Relaxed crystal structures

Ba2VCl6 (Fm-3m), relaxed in PBE:
{"group": "Fm-3m", "cell": {"a": 9.761}, "sites": [["Ba", "8c", 0.25, 0.25, 0.25], ["V", "4a", 0, 0, 0], ["Cl", "24e", 0.2486, 0, 0]]}

Pb2VCl6 (Fm-3m), relaxed in PBE:
{"group": "Fm-3m", "cell": {"a": 9.562}, "sites": [["Pb", "8c", 0.25, 0.25, 0.25], ["V", "4a", 0, 0, 0], ["Cl", "24e", 0.2484, 0, 0]]}

Tl2MnCl6 (Fm-3m), relaxed in PBE:
{"group": "Fm-3m", "cell": {"a": 9.966}, "sites": [["Tl", "8c", 0.25, 0.25, 0.25], ["Mn", "4a", 0, 0, 0], ["Cl", "24e", 0.2293, 0, 0]]}

Ba2NiCl6 (Fm-3m), relaxed in PBE:
{"group": "Fm-3m", "cell": {"a": 9.682}, "sites": [["Ba", "8c", 0.25, 0.25, 0.25], ["Ni", "4a", 0, 0, 0], ["Cl", "24e", 0.2452, 0, 0]]}

K2IrCl6 (Fm-3m), relaxed in PBE:
{"group": "Fm-3m", "cell": {"a": 9.952}, "sites": [["K", "8c", 0.25, 0.25, 0.25], ["Ir", "4a", 0, 0, 0], ["Cl", "24e", 0.2352, 0, 0]]}

Cs2MnBr6 (Fm-3m), relaxed in PBE:
{"group": "Fm-3m", "cell": {"a": 10.992}, "sites": [["Cs", "8c", 0.25, 0.25, 0.25], ["Mn", "4a", 0, 0, 0], ["Br", "24e", 0.2245, 0, 0]]}

Ba2MnCl6 (Fm-3m), relaxed in PBE:
{"group": "Fm-3m", "cell": {"a": 9.833}, "sites": [["Ba", "8c", 0.25, 0.25, 0.25], ["Mn", "4a", 0, 0, 0], ["Cl", "24e", 0.2514, 0, 0]]}
